Relaxed structures from a DFT study of Mn on Ga's site at the P core of the 30° Shockley partial in GaP (F-43m)

They can include metastable forms and reference structures, such as a clean host or a free molecule. Learned potentials proposed many of the starting structures, and made any amorphous part.

The defect in the dipole's cell (Ga287MnP288, charge -2, net moment 4 μB), relaxed in r2SCAN:
576
Lattice="20.6184 -18.908 0.9328 19.5518 18.908 -0.8187 0 0 15.4207" pbc="T T T"
P 12.013 9.042 -0.34
Ga 27.624 9.835 -0.274
P 16.535 5.897 -0.176
Ga 25.441 6.676 -0.195
P 18.74 9.035 -0.152
P 25.413 9.031 -0.197
Ga 14.256 9.821 -0.221
P 14.281 12.189 -0.194
Ga 16.595 3.538 -0.117
Ga 23.287 3.532 -0.093
P 23.224 5.89 -0.144
Ga 18.764 6.675 -0.143
Ga 20.968 9.818 -0.145
P 20.972 12.176 -0.106
Ga 16.524 12.969 -0.12
Ga 23.196 12.963 -0.13
P 16.581 15.33 -0.034
P 23.22 15.317 -0.047
Ga 18.822 16.131 -0.005
P 12.495 -0.448 0.062
Ga 12.497 -2.814 0.232
Ga 25.822 -2.748 0.229
P 28.166 -6.672 0.393
Ga 10.324 -6.073 0.416
P 10.356 -3.766 0.398
P 30.422 -3.447 0.391
Ga 30.405 -5.835 0.484
P 8.073 -6.737 0.577
Ga 5.883 -2.791 0.72
Ga 32.691 -2.699 0.831
Ga 3.877 0.379 1.033
P 6.054 -0.466 1.091
P 39.605 -0.409 1.076
Ga 37.416 0.4 1.127
P 32.865 -0.353 1.234
P 4.094 2.747 1.206
Ga 6.387 3.464 1.355
Ga 33.163 3.606 1.445
P 6.402 5.858 1.371
P 33.2 5.954 1.478
Ga 8.643 6.652 1.517
P 9.278 -0.629 1.553
P 10.986 2.691 1.643
P 30.95 2.889 1.611
Ga 28.759 6.731 1.611
P 28.746 9.072 1.63
Ga 10.892 9.858 1.562
Ga 13.207 3.523 1.73
P 13.163 5.891 1.659
P 26.559 5.902 1.725
Ga 15.398 6.676 1.738
P 15.384 9.04 1.719
Ga 24.305 9.818 1.741
P 17.731 2.75 1.832
P 24.404 2.747 1.84
Ga 19.949 3.533 1.845
Ga 26.612 3.541 1.778
P 19.888 5.892 1.792
Ga 22.11 6.675 1.785
P 22.083 9.032 1.778
Ga 17.619 9.82 1.773
P 17.632 12.181 1.81
P 24.304 12.171 1.777
Ga 19.863 12.969 1.83
P 28.882 -0.39 1.883
Ga 11.352 0.354 1.924
Ga 24.531 0.388 1.936
P 19.902 15.327 1.913
Ga 22.127 16.131 1.9
P 15.694 -0.403 1.977
P 22.32 -0.404 1.97
Ga 17.885 0.393 1.962
P 18.006 -16.139 2.13
Ga 20.235 -15.345 2.108
P 20.232 -3.544 2.098
Ga 15.789 -2.762 2.099
Ga 22.454 -2.762 2.106
P 20.297 -12.982 2.175
Ga 15.865 -12.18 2.223
Ga 22.533 -12.202 2.196
P 15.868 -9.825 2.239
P 22.551 -9.837 2.211
Ga 18.089 -9.043 2.201
P 18.067 -6.685 2.177
P 24.777 -6.695 2.226
Ga 13.624 -5.93 2.23
Ga 20.289 -5.903 2.168
P 13.594 -3.575 2.168
P 26.969 -3.536 2.199
Ga 29.201 -2.709 2.241
Ga 30.936 0.63 2.244
Ga 11.431 -9.099 2.346
Ga 24.79 -9.061 2.264
P 11.428 -6.766 2.346
Ga 27.013 -5.9 2.294
Ga 9.221 -2.911 2.262
P 29.279 -9.869 2.399
P 31.53 -6.666 2.446
Ga 6.971 -5.947 2.53
P 6.986 -3.605 2.598
Ga 33.782 -5.91 2.656
P 33.833 -3.547 2.741
Ga 36.099 -2.776 2.836
P 2.67 -0.411 2.879
Ga 0.497 0.406 2.922
P 36.327 -0.417 3.042
Mn 7.512 0.105 3.075
Ga 34.138 0.364 3.135
P 7.544 2.601 3.267
P 34.245 2.755 3.331
Ga 32.097 6.729 3.427
Ga 9.763 3.446 3.51
P 9.786 5.843 3.465
P 29.858 6.023 3.541
P 12.018 9.05 3.515
Ga 29.885 3.701 3.551
Ga 12.014 6.668 3.562
Ga 14.257 9.831 3.636
Ga 27.635 9.839 3.579
P 14.364 2.747 3.693
P 27.725 2.76 3.699
Ga 16.589 3.534 3.74
P 16.532 5.894 3.68
P 23.229 5.892 3.711
Ga 18.762 6.674 3.713
Ga 25.446 6.686 3.659
P 18.74 9.034 3.702
P 25.419 9.04 3.658
Ga 20.968 9.819 3.709
P 14.277 12.199 3.665
P 20.973 12.177 3.745
Ga 16.519 12.974 3.741
Ga 23.198 12.968 3.717
Ga 27.798 0.376 3.827
P 21.073 2.745 3.785
Ga 23.286 3.533 3.762
P 16.57 15.334 3.833
P 23.223 15.322 3.791
P 12.354 -0.425 3.911
P 18.996 -0.399 3.904
P 25.602 -0.404 3.903
Ga 14.54 0.391 3.869
Ga 21.202 0.387 3.889
Ga 18.81 16.134 3.858
P 21.33 -16.137 4.03
P 16.898 -3.545 4.038
Ga 19.108 -2.757 4.015
Ga 23.585 -15.352 4.054
Ga 16.902 -15.347 4.075
P 16.962 -12.982 4.137
P 23.646 -12.986 4.124
Ga 19.186 -12.196 4.11
P 19.2 -9.833 4.129
Ga 21.429 -9.051 4.134
P 21.411 -6.69 4.107
Ga 16.95 -5.902 4.104
Ga 23.643 -5.911 4.137
P 23.586 -3.551 4.059
Ga 12.459 -2.782 4.074
Ga 25.814 -2.755 4.093
Ga 25.901 -12.226 4.207
P 25.92 -9.848 4.205
Ga 14.758 -9.045 4.177
P 14.737 -6.692 4.159
P 28.17 -6.67 4.247
P 10.279 -3.613 4.221
P 30.437 -3.445 4.242
P 12.545 -9.838 4.265
Ga 28.161 -9.053 4.302
Ga 10.297 -5.955 4.258
Ga 30.41 -5.835 4.337
P 8.077 -6.725 4.431
Ga 5.88 -2.751 4.561
Ga 32.727 -2.732 4.675
Ga 31.004 0.627 4.726
P 5.934 -0.394 4.783
Ga 3.784 0.416 4.798
P 39.568 -0.405 4.957
Ga 37.373 0.398 5.017
P 4.083 2.767 5.041
P 33.051 -0.411 5.082
Ga 6.392 3.486 5.122
P 6.399 5.872 5.208
Ga 33.184 3.612 5.281
P 33.209 5.959 5.334
P 8.96 -0.505 5.419
P 30.986 2.873 5.428
Ga 8.648 6.648 5.36
Ga 10.892 9.859 5.417
P 10.971 2.698 5.488
P 13.159 5.888 5.514
Ga 28.755 6.747 5.493
P 28.744 9.088 5.498
Ga 13.193 3.518 5.588
Ga 26.605 3.549 5.615
P 19.886 5.89 5.647
P 26.556 5.91 5.581
Ga 15.394 6.674 5.593
Ga 22.109 6.675 5.638
P 15.385 9.039 5.573
P 22.082 9.033 5.632
Ga 17.621 9.819 5.627
Ga 24.303 9.822 5.595
P 24.297 12.175 5.628
P 29.06 -0.34 5.729
P 17.725 2.749 5.688
P 24.398 2.749 5.696
Ga 19.945 3.531 5.701
P 17.638 12.18 5.662
Ga 19.869 12.971 5.682
Ga 22.145 16.137 5.744
P 15.651 -0.397 5.819
P 22.298 -0.406 5.84
Ga 11.11 0.337 5.766
Ga 17.856 0.392 5.81
Ga 24.5 0.389 5.816
P 19.916 15.33 5.763
P 17.994 -16.141 5.99
Ga 20.225 -15.345 5.965
P 20.295 -12.982 6.032
Ga 22.532 -12.199 6.049
P 18.064 -6.683 6.038
Ga 20.287 -5.903 6.027
P 13.562 -3.551 6.016
P 20.227 -3.545 5.96
Ga 15.763 -2.755 5.95
Ga 22.448 -2.763 5.966
Ga 15.87 -12.176 6.079
P 15.869 -9.821 6.099
P 22.553 -9.833 6.066
Ga 24.793 -9.056 6.117
Ga 18.09 -9.041 6.06
P 24.786 -6.687 6.079
Ga 13.609 -5.905 6.083
Ga 27.024 -5.888 6.147
P 26.993 -3.52 6.052
Ga 9.131 -2.747 6.122
Ga 29.231 -2.677 6.09
Ga 11.418 -9.056 6.196
P 11.403 -6.712 6.182
P 29.281 -9.871 6.253
P 31.528 -6.665 6.304
Ga 6.958 -5.929 6.373
P 6.954 -3.589 6.442
Ga 33.779 -5.908 6.522
P 33.822 -3.544 6.621
Ga 36.084 -2.765 6.705
P 2.706 -0.403 6.719
Ga 7.218 0.337 6.754
Ga 0.527 0.404 6.773
P 36.261 -0.401 6.942
Ga 34.054 0.422 7.057
P 7.495 2.698 7.091
P 34.234 2.787 7.197
P 9.775 5.835 7.322
Ga 32.09 6.734 7.278
Ga 9.774 3.435 7.358
Ga 29.892 3.598 7.385
P 29.874 5.955 7.387
Ga 12.008 6.663 7.417
P 12.015 9.046 7.37
Ga 27.625 9.863 7.432
P 14.354 2.745 7.547
P 27.708 2.776 7.544
P 16.53 5.894 7.535
Ga 25.442 6.686 7.515
P 25.416 9.043 7.512
Ga 14.258 9.824 7.49
P 14.284 12.191 7.518
Ga 27.876 0.423 7.62
P 21.068 2.744 7.642
Ga 16.578 3.532 7.595
Ga 23.284 3.535 7.619
P 23.225 5.893 7.567
Ga 18.76 6.674 7.568
P 18.741 9.035 7.558
Ga 20.969 9.822 7.564
P 20.975 12.181 7.601
Ga 16.527 12.971 7.592
Ga 23.2 12.977 7.572
P 23.231 15.333 7.649
P 12.281 -0.405 7.743
P 25.663 -0.392 7.729
Ga 14.48 0.384 7.709
Ga 21.173 0.385 7.75
P 16.587 15.331 7.68
Ga 18.83 16.133 7.711
P 18.961 -0.399 7.761
P 21.336 -16.137 7.879
Ga 16.903 -15.344 7.937
Ga 23.586 -15.346 7.898
P 16.875 -3.539 7.893
P 23.595 -3.546 7.91
Ga 12.417 -2.755 7.927
Ga 19.091 -2.757 7.871
Ga 25.825 -2.747 7.94
P 16.964 -12.98 7.994
P 23.647 -12.982 7.978
Ga 19.189 -12.196 7.967
Ga 25.9 -12.222 8.05
P 19.205 -9.833 7.984
Ga 21.434 -9.051 7.989
Ga 14.748 -9.038 8.032
P 14.719 -6.682 8.012
P 21.417 -6.689 7.961
Ga 16.937 -5.897 7.96
Ga 23.648 -5.908 7.989
P 12.528 -9.819 8.115
P 25.92 -9.846 8.057
P 28.168 -6.672 8.103
Ga 10.279 -5.907 8.104
P 10.232 -3.569 8.059
P 30.424 -3.448 8.102
Ga 28.162 -9.055 8.154
Ga 30.407 -5.836 8.195
P 8.066 -6.704 8.278
Ga 5.897 -2.757 8.419
Ga 32.693 -2.7 8.544
P 5.995 -0.401 8.643
Ga 3.827 0.4 8.654
P 39.616 -0.408 8.811
Ga 37.424 0.397 8.853
P 4.07 2.763 8.893
P 32.869 -0.354 8.95
Ga 6.35 3.513 8.986
P 6.393 5.889 9.061
Ga 33.165 3.605 9.155
P 33.203 5.954 9.185
Ga 8.646 6.65 9.216
P 30.953 2.888 9.321
Ga 28.759 6.744 9.318
P 28.741 9.09 9.336
Ga 10.893 9.858 9.273
P 10.972 2.693 9.351
Ga 13.189 3.52 9.442
P 13.158 5.89 9.371
P 26.561 5.909 9.434
Ga 15.393 6.675 9.448
P 15.385 9.04 9.43
Ga 24.301 9.822 9.45
P 9.052 -0.526 9.474
P 17.714 2.747 9.543
P 24.405 2.75 9.549
Ga 26.614 3.546 9.487
P 19.882 5.888 9.503
Ga 22.105 6.674 9.495
P 22.08 9.032 9.488
Ga 17.621 9.822 9.483
P 17.639 12.185 9.521
P 24.296 12.175 9.484
Ga 19.872 12.974 9.54
P 28.886 -0.39 9.593
Ga 24.532 0.39 9.644
Ga 19.938 3.528 9.556
P 19.925 15.335 9.625
Ga 22.159 16.138 9.607
P 15.594 -0.394 9.68
P 22.322 -0.405 9.675
Ga 11.149 0.338 9.69
Ga 17.815 0.388 9.667
P 18.008 -16.141 9.843
Ga 20.236 -15.346 9.819
P 20.231 -3.545 9.805
Ga 22.453 -2.763 9.815
Ga 15.739 -2.75 9.807
P 20.299 -12.984 9.887
Ga 15.867 -12.18 9.933
Ga 22.535 -12.201 9.906
P 15.869 -9.824 9.946
P 22.553 -9.837 9.923
Ga 18.091 -9.044 9.911
P 18.066 -6.685 9.884
P 24.78 -6.694 9.935
Ga 13.593 -5.892 9.938
Ga 20.29 -5.904 9.878
P 13.53 -3.537 9.87
P 26.972 -3.537 9.909
Ga 24.791 -9.06 9.971
Ga 11.406 -9.028 10.05
P 11.376 -6.671 10.043
Ga 27.015 -5.9 10.003
Ga 9.15 -2.751 10.027
Ga 29.202 -2.709 9.951
Ga 30.938 0.63 9.955
P 29.281 -9.869 10.109
P 31.532 -6.666 10.157
Ga 6.958 -5.936 10.231
P 6.97 -3.6 10.302
Ga 33.784 -5.91 10.368
P 33.837 -3.547 10.454
Ga 36.105 -2.777 10.55
P 2.754 -0.402 10.597
Ga 0.555 0.398 10.649
Ga 7.25 0.37 10.586
P 36.335 -0.418 10.765
Ga 34.144 0.363 10.852
P 7.479 2.723 10.937
P 34.249 2.754 11.041
Ga 32.094 6.738 11.122
Ga 9.763 3.44 11.201
P 9.773 5.837 11.182
P 29.857 6.026 11.246
P 12.015 9.045 11.227
Ga 29.885 3.703 11.258
Ga 12.008 6.661 11.274
Ga 14.256 9.828 11.346
Ga 27.633 9.843 11.287
P 14.347 2.739 11.405
P 27.726 2.761 11.407
P 16.526 5.889 11.391
P 23.229 5.892 11.42
Ga 18.757 6.672 11.424
Ga 25.446 6.688 11.367
P 18.74 9.033 11.412
P 25.417 9.043 11.366
Ga 20.969 9.821 11.42
P 14.279 12.198 11.375
Ga 23.206 12.974 11.43
Ga 27.799 0.377 11.534
P 21.071 2.744 11.491
Ga 16.577 3.527 11.454
Ga 23.285 3.532 11.47
P 20.979 12.181 11.457
Ga 16.524 12.974 11.451
P 16.581 15.336 11.544
P 23.249 15.333 11.512
P 18.986 -0.401 11.587
P 25.604 -0.405 11.609
Ga 14.466 0.381 11.612
Ga 21.195 0.385 11.585
Ga 18.826 16.134 11.569
P 21.339 -16.14 11.74
P 16.886 -3.544 11.73
Ga 19.099 -2.758 11.716
P 12.246 -0.416 11.691
Ga 23.586 -15.352 11.759
Ga 16.907 -15.349 11.787
P 16.965 -12.984 11.846
P 23.648 -12.987 11.837
Ga 19.191 -12.199 11.822
P 19.203 -9.835 11.838
Ga 21.432 -9.054 11.846
P 14.728 -6.688 11.85
P 21.413 -6.692 11.816
Ga 16.944 -5.901 11.805
Ga 23.645 -5.914 11.847
P 23.587 -3.553 11.766
Ga 12.423 -2.764 11.812
Ga 25.815 -2.756 11.802
Ga 25.897 -12.216 11.911
P 12.538 -9.826 11.946
P 25.92 -9.842 11.915
Ga 14.754 -9.04 11.878
Ga 28.163 -9.053 12.011
P 28.171 -6.67 11.957
Ga 10.265 -5.895 11.998
Ga 30.411 -5.835 12.047
P 10.217 -3.53 11.992
P 30.437 -3.445 11.952
P 8.064 -6.719 12.137
Ga 5.926 -2.782 12.277
Ga 32.726 -2.732 12.385
Ga 31.001 0.629 12.435
P 6.113 -0.421 12.508
Ga 3.909 0.392 12.533
P 39.608 -0.406 12.677
Ga 37.4 0.397 12.732
P 33.047 -0.411 12.792
P 4.086 2.76 12.753
Ga 6.352 3.525 12.853
P 6.395 5.895 12.921
Ga 33.183 3.613 12.985
P 33.207 5.96 13.03
P 30.985 2.874 13.136
Ga 8.647 6.654 13.076
Ga 10.892 9.859 13.128
P 10.939 2.671 13.217
P 13.149 5.874 13.229
Ga 28.754 6.741 13.2
P 28.743 9.081 13.203
Ga 13.185 3.499 13.301
Ga 26.604 3.547 13.322
P 26.555 5.907 13.289
Ga 15.388 6.666 13.304
Ga 22.109 6.672 13.348
P 15.382 9.033 13.283
P 22.079 9.029 13.343
Ga 17.619 9.817 13.337
Ga 24.301 9.813 13.307
P 24.292 12.165 13.346
P 29.058 -0.34 13.439
P 17.73 2.748 13.395
P 24.397 2.748 13.404
Ga 19.949 3.531 13.409
P 19.887 5.889 13.356
P 17.64 12.179 13.373
Ga 19.873 12.972 13.394
P 15.689 -0.406 13.502
P 22.298 -0.407 13.538
Ga 17.882 0.391 13.502
Ga 24.499 0.388 13.52
P 19.927 15.333 13.477
Ga 22.161 16.137 13.463
P 18.004 -16.141 13.702
Ga 20.238 -15.35 13.681
P 20.299 -12.986 13.745
P 18.064 -6.685 13.738
Ga 20.287 -5.904 13.732
P 13.58 -3.572 13.711
P 20.227 -3.546 13.659
Ga 15.778 -2.763 13.654
Ga 22.448 -2.764 13.67
Ga 11.181 0.346 13.683
Ga 15.87 -12.177 13.783
Ga 22.537 -12.204 13.767
P 15.869 -9.822 13.798
P 22.555 -9.838 13.78
Ga 24.795 -9.061 13.833
Ga 18.09 -9.042 13.765
P 24.786 -6.691 13.792
Ga 13.617 -5.925 13.786
P 26.992 -3.52 13.761
Ga 29.23 -2.677 13.799
Ga 11.423 -9.083 13.888
P 11.414 -6.744 13.867
Ga 27.023 -5.889 13.857
P 29.281 -9.868 13.966
P 31.528 -6.665 14.014
Ga 9.169 -2.903 14.033
Ga 6.958 -5.968 14.094
Ga 33.779 -5.908 14.231
P 6.954 -3.63 14.183
P 33.822 -3.544 14.329
Ga 36.084 -2.765 14.411
P 2.795 -0.406 14.457
Ga 0.588 0.396 14.492
P 36.258 -0.4 14.641
Ga 7.072 0.367 14.557
P 9.182 -0.618 14.723
Ga 34.051 0.426 14.761
P 7.463 2.712 14.803
P 34.232 2.791 14.904
P 9.766 5.834 15.04
Ga 32.093 6.717 14.98
Ga 9.761 3.437 15.082
Ga 29.89 3.594 15.094
P 29.873 5.95 15.095
Ga 12.004 6.659 15.13
Ga 27.872 0.421 15.33
P 14.374 2.742 15.258
P 21.073 2.743 15.349
P 27.706 2.774 15.253
P 25.658 -0.393 15.438
Ga 14.641 0.394 15.43
P 18.985 -0.401 15.459
Ga 21.189 0.384 15.454
P 21.351 -16.142 15.597
Ga 23.602 -15.363 15.629
Ga 16.903 -15.342 15.645
P 16.895 -3.548 15.593
P 23.592 -3.546 15.619
Ga 19.105 -2.758 15.576
P 16.961 -12.978 15.702
P 23.653 -12.995 15.695
Ga 19.187 -12.195 15.676
P 19.202 -9.832 15.692
Ga 14.753 -9.053 15.737
Ga 21.432 -9.05 15.699
P 14.733 -6.699 15.713
P 21.414 -6.688 15.67
Ga 16.947 -5.906 15.665
Ga 23.647 -5.908 15.7
Ga 25.905 -12.233 15.784
P 25.921 -9.854 15.776
P 12.536 -9.843 15.811
Ga 28.16 -9.054 15.868
